Relaxed structures: amorphous Bi50Al28Hf22 oxide

A learned potential made each cell by melting and quenching, and DFT then relaxed it at 0 K.

A cell of the glass, with its volume free (Al11Bi19Hf8O61), relaxed in r2SCAN+rVV10:
99
Lattice="11.4449 0 0 0 11.4449 0 0 0 11.4449" pbc="T T T"
O 8.1 6.218 0.091
Bi 1.962 8.555 0.157
Bi 1.701 3.83 0.371
O 11.024 5.43 0.478
O 8.438 9.013 0.483
Bi 5.23 4.584 0.581
O 0.291 1.184 0.667
Al 10.171 0.422 0.826
Bi 6.023 0.757 1.021
O 2.946 2.133 0.983
Hf 10.337 8.529 1.238
Bi 6.782 7.823 1.327
O 5.382 9.715 1.527
Bi 9.085 4.963 1.648
O 3.044 5.129 1.574
O 2.158 10.612 1.573
O 10.679 10.385 1.686
O 9.139 1.332 1.919
O 0.66 7.924 2.099
O 9.329 7.092 2.319
O 5.21 3.28 2.411
Al 3.751 2.295 2.535
O 6.947 5.441 2.472
O 4.542 0.775 2.796
Bi 0.874 0.239 3.222
Al 2.94 4.924 3.319
Bi 4.074 10.133 3.258
O 2.592 3.173 3.512
O 7.134 8.258 3.46
Al 6.135 4.261 3.633
O 10.226 4.873 3.698
O 7.686 3.165 3.775
Hf 8.885 1.392 3.869
Al 8.761 7.619 3.881
Hf 1.295 7.726 3.946
O 4.481 5.161 4.102
O 1.586 5.713 4.12
O 3.277 7.921 4.107
O 9.168 9.274 4.249
O 0.926 9.821 4.276
O 10.45 0.114 4.366
O 7.514 0.121 4.472
Al 7.355 9.81 4.608
O 5.542 9.749 4.819
Bi 5.221 7.163 4.895
O 9.94 2.686 5.025
Bi 0.226 3.984 5.017
Al 10.685 9.83 5.008
O 2.223 0.737 5.113
Hf 8.674 4.437 5.076
O 6.692 5.011 5.196
O 8.737 6.57 5.239
O 11.197 7.861 5.197
O 5.432 2.553 5.738
Bi 3.248 2.71 5.959
O 7.633 9.487 6.416
O 10.442 4.991 6.636
Bi 5.997 0.491 6.709
O 10.433 10.04 6.744
O 8.314 3.639 6.892
Bi 9.915 7.209 6.922
Bi 1.684 0.162 7.072
O 5.064 7.326 7.077
O 1.094 2.212 7.238
Bi 6.199 4.099 7.191
O 3.668 1.001 7.377
Al 8.881 10.37 7.428
O 8.229 0.548 7.606
O 7.767 6.812 7.772
O 3.754 3.855 7.883
Hf 6.531 8.469 7.882
Al 9.505 4.25 8.153
O 6.183 2.043 8.329
O 5.407 10.173 8.264
O 10.283 2.785 8.817
Al 0.621 2.798 8.856
Bi 3.612 5.752 8.942
O 8.45 9.459 8.876
O 9.844 5.87 9.04
O 8.032 4.129 9.297
Bi 8.214 1.807 9.399
O 0.897 4.473 9.413
Bi 4.21 2.233 9.515
O 5.634 5.354 9.692
Hf 7.542 6.065 9.655
O 1.723 1.855 9.885
O 6.421 7.949 9.856
Hf 0.017 6.141 10.206
O 1.957 6.835 10.184
Bi 4.87 9.818 10.324
O 2.033 10.242 10.257
Al 8.281 10.087 10.505
O 3.464 4.234 10.581
O 6.704 10.887 10.68
O 9.368 11.441 10.769
O 11.262 8.181 10.954
O 4.248 0.321 11.122
O 5.844 2.646 11.223
Hf 2.047 0.449 11.438

A cell of the glass, with its volume free (Al11Bi19Hf9O63), relaxed in r2SCAN+rVV10:
102
Lattice="11.5336 0 0 0 11.5336 0 0 0 11.5336" pbc="T T T"
Al 9.108 2.193 0.037
O 4.939 9.08 0.289
O 0.513 10.916 0.439
Al 1.845 0.491 0.562
O 11.467 5.859 0.572
O 10.351 3.318 0.661
Al 1.681 5.548 0.741
O 4.012 3.047 0.879
Bi 0.368 8.964 1.059
Hf 6.012 3.468 1.164
O 7.73 4.813 1.193
O 3.349 11.317 1.226
O 8.961 1.136 1.435
Al 3.812 9.698 1.513
O 6.227 1.547 1.615
O 1.599 1.679 1.837
O 2.377 8.659 1.776
Bi 9.728 4.928 1.999
O 7.165 10.219 2.118
O 2.224 5.789 2.376
Bi 3.522 1.766 2.685
Hf 7.458 0.509 2.787
O 4.561 9.22 3.025
Bi 10.61 1.49 3.061
O 5.532 3.904 3.094
O 5.065 6.727 3.153
Hf 3.225 7.476 3.284
Bi 6.592 8.356 3.326
O 9.597 3.398 3.589
Al 1.883 4.827 3.84
O 11.419 9.576 3.809
O 8.998 0.585 4.124
O 2.407 3.184 4.132
O 0.183 5.121 4.057
Bi 10.6 7.596 4.128
O 6.131 0.602 4.301
Hf 5.313 5.206 4.576
O 3.151 5.763 4.67
O 7.163 5.896 4.737
O 2.427 0.477 4.805
O 2.57 8.446 4.832
O 11.528 2.214 5.128
O 8.77 8.171 5.085
Al 1.744 2.013 5.31
O 6.221 9.22 5.256
Bi 4.548 10.97 5.291
Hf 10.539 4.028 5.419
Bi 1.046 9.912 5.591
Al 8.182 6.655 5.913
O 0.099 7.789 5.914
Bi 6.765 2.183 6.07
O 5.246 3.855 6.125
O 9.739 5.884 6.068
Bi 8.679 10.45 6.15
O 4.932 6.709 6.332
Bi 2.826 6.829 6.713
O 5.206 0.874 6.809
O 0.417 4.835 6.763
O 9.554 3.199 6.943
O 10.689 10.412 6.934
O 1.928 2.331 7.022
Hf 5.883 8.366 7.091
O 4.169 9.496 7.225
O 8.315 0.788 7.418
O 7.382 6.938 7.43
O 2.942 4.808 7.621
Hf 11.13 6.661 7.565
O 7.54 9.516 7.731
Al 1.472 3.861 7.79
Bi 10.497 1.665 7.983
O 6.613 2.898 8.194
Bi 5.026 4.514 8.234
O 1.022 8.109 8.201
Bi 3.345 1.109 8.534
O 1.842 10.804 8.526
O 9.855 7.739 8.625
O 0.32 3.223 9.018
O 3.403 7.149 8.968
Bi 0.004 9.831 9.054
Hf 7.977 8.061 9.245
O 5.77 8.312 9.18
Bi 7.244 1.239 9.288
O 0.562 5.885 9.284
Bi 3.678 9.583 9.317
O 3.83 3.097 9.448
O 4.966 11.343 9.645
Al 1.77 7.131 9.797
O 9.444 1.558 9.931
O 9.295 4.756 10.163
Hf 11.188 4.462 10.516
O 7.354 6.59 10.45
O 2.337 1.345 10.638
O 1.054 8.566 10.643
O 8.055 9.481 10.642
Bi 5.014 6.856 10.782
Al 7.657 4.863 10.866
Al 2.947 2.966 11.007
O 5.77 4.672 10.963
O 7.522 2.877 11.123
O 2.64 6.56 11.27
O 1.626 4.035 11.38
Bi 6.47 10.572 11.466

A cell of the glass, with its volume free (Al10Bi20Hf8O61), relaxed in r2SCAN+rVV10:
99
Lattice="11.3616 0 0 0 11.3616 0 0 0 11.3616" pbc="T T T"
Bi 4.907 8.842 0.001
O 2.024 2.208 0.127
Bi 2.066 7.032 0.106
O 6.902 7.675 0.135
Hf 0.056 2.648 0.174
O 0.091 0.306 0.471
O 9.22 2.953 0.545
Hf 2.023 10.88 0.513
O 4.029 11.217 0.545
O 5.973 4.892 0.593
Al 3.161 3.388 0.657
O 6.474 1.945 1.017
O 2.656 4.922 1.279
O 9.695 8.79 1.264
O 8.876 5.832 1.365
Al 5.945 3.478 1.687
O 1.754 9.285 1.692
Bi 6.903 6.468 1.892
Bi 9.801 11.021 1.91
O 4.267 2.862 1.957
O 4.326 8.297 1.952
O 11.176 2.418 2.176
Bi 4.506 0.768 2.434
O 2.332 0.677 2.498
Bi 9.205 3.416 2.788
Bi 10.383 7.236 2.792
Al 2.782 8.413 2.837
O 8.603 1.407 2.892
O 6.942 4.154 2.942
Al 2.682 5.059 3.044
O 2.054 6.766 3.21
O 11.122 11.257 3.547
Hf 0.888 1.548 3.644
O 1.673 3.748 3.744
O 8.09 10.139 3.728
O 8.453 7.366 3.808
O 4.14 5.038 3.965
Al 7.984 0.45 4.213
O 6.355 0.972 4.438
O 11.26 8.432 4.444
O 11.012 5.732 4.526
O 2.837 8.897 4.538
O 10.601 2.927 4.731
Bi 5.928 5.646 4.833
Al 7.894 8.775 4.822
Al 0.428 4.219 4.885
Bi 1.458 7.36 5.372
O 3.791 1.637 5.512
O 9.076 0.509 5.584
O 0.994 1.229 5.641
O 6.304 8.525 5.635
O 6.287 3.797 5.867
Bi 4.476 9.883 5.852
Bi 10.683 10.272 5.851
Hf 5.682 1.842 6.05
Bi 9.385 6.256 6.205
O 9.03 8.872 6.196
O 1.193 4.475 6.431
O 4.61 6.266 6.483
Al 2.438 1.219 6.585
Bi 9.997 2.148 6.791
Bi 3.429 4.238 6.81
O 7.292 6.014 6.995
O 5.624 0.074 7.116
O 7.67 1.941 7.247
O 9.11 4.252 7.218
O 2.761 10.994 7.213
O 10.994 6.58 7.566
O 3.944 8.771 7.646
O 0.752 8.883 7.633
O 10.217 0.026 7.853
O 2.555 2.365 7.927
O 5.234 2.891 7.948
Hf 7.115 4.055 7.854
Bi 5.82 7.308 7.854
Bi 7.525 11.301 8.093
Bi 0.759 4.893 8.617
O 2.837 5.226 8.561
Hf 2.313 9.61 8.564
Al 11.078 7.863 8.866
O 5.943 5.384 9.041
Bi 4.124 1.761 9.382
O 1.072 6.944 9.613
Hf 10.895 0.082 9.715
O 6.421 0.763 9.723
O 10.912 2.11 9.688
O 7.698 3.334 9.665
O 9.57 7.129 9.744
O 10.769 9.365 9.84
O 1.615 11.163 9.768
Al 4.992 5.208 10.485
O 8.989 0.198 10.584
O 4.149 3.633 10.57
O 2.753 9.082 10.601
Bi 9.218 5.059 10.728
Bi 8.743 8.842 10.718
O 4.138 6.764 10.775
Hf 7.756 1.792 10.893
O 11.328 4.64 11.175

A cell of the glass, with its volume free (Al11Bi19Hf9O63), relaxed in r2SCAN+rVV10:
102
Lattice="11.4412 0 0 0 11.4412 0 0 0 11.4412" pbc="T T T"
Hf 8.018 1.718 0.076
Bi 4.502 2.283 0.17
Bi 0.316 2.818 0.154
O 0.937 4.938 0.2
Bi 2.18 8.373 0.384
O 1.054 11.427 0.416
O 5.151 4.498 0.525
Bi 8.173 7.541 0.497
Bi 10.116 10.896 0.938
O 7.928 0.006 1.145
O 8.824 3.199 1.188
O 4.505 0.344 1.32
O 6.371 2.494 1.482
Hf 7.079 4.477 1.455
O 3.942 9.1 1.658
Bi 11.252 6.062 1.787
Al 1.389 0.61 2.044
O 1.949 2.308 2.055
O 6.632 6.354 2.085
O 11.028 4.028 2.402
Bi 4.627 7.075 2.449
Al 3.87 10.637 2.469
O 1.665 6.708 2.615
O 11.339 0.968 2.965
Al 9.416 3.332 3.018
O 2.263 10.952 3.046
Bi 6.641 0.879 3.057
O 8.245 4.665 3.2
O 8.579 1.749 3.395
Hf 0.945 2.98 3.737
O 10.266 7.045 3.706
O 5.738 8.303 3.838
O 4.683 10.89 4.029
Al 2.15 6.181 4.231
Bi 7.953 6.599 4.317
O 3.887 6.032 4.376
Bi 11.363 8.747 4.379
O 9.61 10.227 4.354
O 10.514 2.908 4.539
Hf 9.995 0.784 4.556
O 1.374 4.685 4.552
O 6.195 2.184 4.887
O 1.886 1.88 5.213
Hf 5.942 9.638 5.237
O 7.156 11.228 5.236
O 1.702 7.496 5.322
Bi 3.016 11.339 5.467
O 6.39 5.523 5.732
O 8.866 5.57 5.897
Al 4.657 5.689 5.924
O 11.272 0.238 5.992
Al 5.149 2.801 6.142
O 7.465 8.623 6.137
Al 7.212 1.335 6.19
O 8.941 1.461 6.301
O 4.075 4.1 6.423
O 10.718 8.476 6.369
Bi 10.907 5.036 6.486
Al 0.897 1.425 6.629
O 4.581 10.093 6.641
O 4.327 1.274 6.695
Bi 9.174 9.897 6.682
Al 7.592 4.758 6.892
O 4.273 6.925 7.12
O 6.661 3.171 7.169
O 0.239 2.88 7.346
Bi 2.319 7.645 7.361
O 9.215 3.974 7.649
O 1.568 5.697 7.694
O 1.832 0.523 7.801
O 6.594 0.85 7.838
Al 5.052 11.321 7.93
Bi 9.859 2.07 8.285
Bi 2.942 3.031 8.365
O 7.462 5.658 8.449
Bi 6.764 7.959 8.386
O 10.55 6.125 8.487
O 8.847 8.632 8.547
O 5.904 9.972 8.826
Al 6.471 2.329 8.912
O 4.925 3.171 9.309
O 3.995 0.273 9.373
O 0.289 10.025 9.353
Hf 10.586 8.354 9.535
Hf 8.993 5.044 9.588
Hf 0.805 5.474 9.637
O 8.007 2.928 9.711
O 2.771 4.707 9.763
Hf 1.825 11.321 9.754
O 10.761 3.871 9.858
O 1.795 1.979 10.15
O 0.967 7.4 10.055
Bi 4.71 5.607 10.197
O 2.993 9.71 10.405
O 6.23 1.299 10.532
O 6.654 7.993 10.617
O 9.736 6.708 10.653
Bi 5.156 10.337 10.803
O 9.834 1.001 10.928
O 9.802 9.157 11.211
O 7.791 5.342 11.281
O 3.694 7.014 11.411

A cell of the glass, with its volume free (Al11Bi19Hf8O61), relaxed in r2SCAN+rVV10:
99
Lattice="11.3609 0 0 0 11.3609 0 0 0 11.3609" pbc="T T T"
O 6.747 10.855 0.119
O 4.771 1.368 0.431
O 2.572 3.09 0.433
Bi 10.226 1.2 0.604
Bi 0.533 9.169 0.648
O 5.727 5.876 0.779
Hf 2.779 1.194 0.923
O 9.883 10.42 0.913
Hf 8.073 9.545 1.007
Al 4.229 6.932 1.088
O 7.08 3.166 1.197
Bi 7.697 5.29 1.213
Bi 0.963 5.519 1.226
O 2.598 8.142 1.236
O 3.876 10.578 1.327
Al 5.521 11.255 1.344
O 11.093 7.352 1.456
O 0.727 1.115 1.577
O 10.8 4.048 1.568
O 7.936 7.688 1.645
O 9.083 1.498 2.305
O 6.48 9.911 2.423
O 1.111 10.133 2.484
O 6.162 0.952 2.635
Al 7.443 2.112 2.557
O 4.433 7.2 2.845
O 2.834 1.304 2.969
Al 1.25 0.419 3.303
Bi 2.824 8.994 3.26
O 7.01 5.484 3.371
Bi 6.501 7.683 3.426
Bi 10.402 3.305 3.568
Bi 10.591 7.348 3.839
O 9.662 9.303 3.91
Al 6.348 10.982 3.94
O 7.743 2.936 4.123
O 4.787 3.185 4.113
O 0.258 1.584 4.217
Al 4.017 1.634 4.273
O 1.286 7.786 4.261
O 4.686 11.329 4.466
O 0.041 4.901 4.645
O 7.717 0.469 4.698
O 1.857 10.919 4.867
Bi 6.312 4.299 4.958
O 6.9 9.523 4.955
Hf 8.933 10.34 5.397
Al 8.273 2.004 5.621
O 3.376 1.57 6.001
O 5.887 7.005 5.995
O 10.45 7.149 6.042
O 9.592 0.951 6.119
Bi 3.758 6.732 6.067
O 3.992 8.833 6.076
O 9.111 3.79 6.247
Hf 3.453 10.834 6.187
Bi 0.382 0.95 6.349
Hf 10.899 5.115 6.577
O 10.715 10.213 6.563
O 7.007 2.092 6.826
Hf 6.181 8.913 6.8
Bi 0.565 8.449 6.959
O 5.399 10.814 6.976
O 8.209 9.458 7.088
O 0.378 3.364 7.267
O 1.037 6.163 7.619
Al 6.227 0.801 7.738
Bi 3.654 3.025 7.735
O 2.194 10.671 7.736
O 3.817 6.591 8.137
Bi 8.141 4.004 8.226
O 9.749 5.5 8.295
O 5.066 1.743 8.654
O 6.282 8.467 8.744
O 10.651 8.457 8.75
Bi 9.4 10.355 8.715
O 2.292 1.882 8.792
O 7.267 11.32 8.876
Al 1.749 0.256 9.122
O 0.029 0.714 9.113
O 9.354 2.768 9.318
Bi 0.251 2.962 9.336
O 2.542 4.372 9.311
Hf 2.118 6.379 9.296
Al 6.509 9.978 9.828
O 4.778 10.363 9.772
Bi 5.759 6.513 9.889
O 2.195 8.313 9.873
Bi 9.784 6.829 9.98
O 5.083 3.967 10.194
O 7.801 5.702 10.228
O 8.173 9.136 10.376
O 0.441 5.804 10.522
Bi 6.251 2.253 10.605
Al 3.47 4.183 10.805
O 2.163 11.187 10.78
Hf 3.522 9.493 10.888
O 3.242 5.885 11.295
O 4.982 8.116 11.302

A cell of the glass, with its volume free (Al11Bi19Hf9O63), relaxed in r2SCAN+rVV10:
102
Lattice="11.43 0 0 0 11.43 0 0 0 11.43" pbc="T T T"
O 6.477 9.217 0.036
O 7.216 6.62 0.103
O 1.641 1.664 0.188
Bi 7.294 11.412 0.171
O 10.851 3.553 0.31
O 4.65 5.302 0.412
Al 3.737 3.779 0.511
O 10.343 10.553 0.821
O 8.912 8.107 0.91
Al 10.499 8.803 0.961
Al 5.199 8.932 1.249
O 3.623 9.735 1.444
Bi 0.085 0.873 1.621
O 6.343 1.643 1.684
O 2.867 6.64 1.689
Al 8.08 6.581 1.707
Bi 4.506 0.54 1.81
O 9.457 5.461 1.751
Al 10.109 3.835 1.864
O 9.02 2.459 1.965
Hf 2.08 8.531 1.965
O 0.073 8.026 2.111
O 3.952 3.754 2.222
O 5.931 10.391 2.3
O 1.166 10.571 2.389
Hf 4.697 5.828 2.484
O 6.747 5.703 2.63
O 5.156 7.867 2.714
O 11.276 3.877 3.179
Bi 7.369 2.494 3.306
O 8.649 7.495 3.315
Bi 8.123 10.083 3.3
Bi 10.607 6.43 3.595
O 0.684 1.3 3.904
O 2.433 8.654 3.937
O 7.876 0.575 4.264
Bi 3.32 3.432 4.325
Bi 4.472 9.381 4.279
O 4.905 1.965 4.413
O 4.409 5.276 4.363
O 10.09 10.208 4.544
Bi 0.847 10.65 4.521
Al 11.375 2.797 4.557
Bi 7.221 6.646 4.785
O 6.915 9.188 4.789
O 9.032 5.379 4.9
O 9.747 2.416 5.046
O 10.988 7.822 5.35
O 0.724 3.421 6.013
O 4.826 8.181 6.006
Hf 8.937 0.945 6.105
O 5.227 11.149 6.312
Hf 5.32 1.674 6.44
O 7.249 2.152 6.435
Hf 10.028 9.28 6.448
O 3.872 3.187 6.501
O 2.203 5.899 6.558
Bi 8.764 4.133 6.668
O 10.833 11.363 6.724
O 8.511 7.922 6.777
O 8.412 10.561 6.794
Bi 6.53 9.518 6.915
O 7.188 5.555 6.954
Bi 0.218 6.469 7.025
Bi 4.137 6.45 7.253
Bi 2.057 3.546 7.635
O 0.063 8.548 7.74
O 1.888 1.311 7.912
O 9.554 1.896 7.901
Al 8.01 6.76 8.068
Hf 11.379 0.973 8.408
O 9.506 5.54 8.354
O 5.026 1.704 8.505
O 3.106 7.985 8.593
O 6.326 7.22 8.813
O 0.293 2.917 9.315
O 3.968 5.62 9.42
O 0.925 6.593 9.424
O 0.201 10.641 9.358
O 8.746 7.54 9.52
Hf 1.261 8.828 9.453
Bi 4.668 9.194 9.609
O 6.628 4.136 9.657
Bi 3.244 0.945 9.845
Al 5.88 2.557 9.805
O 2.781 10.231 9.77
Bi 9.19 2.752 9.949
O 7.323 1.585 10.137
Hf 5.865 5.845 10.249
O 8.494 10.031 10.195
O 10.174 0.913 10.29
Bi 10.335 6.34 10.299
Al 10.174 10.513 10.427
O 10.89 8.643 10.654
O 4.527 2.637 10.947
Al 7.913 8.361 10.857
Al 0.907 3.171 10.96
Hf 2.825 6.413 10.952
O 5.07 0.007 11.156
O 4.52 7.736 11.161
O 2.186 4.373 11.254
O 1.864 8.158 11.294
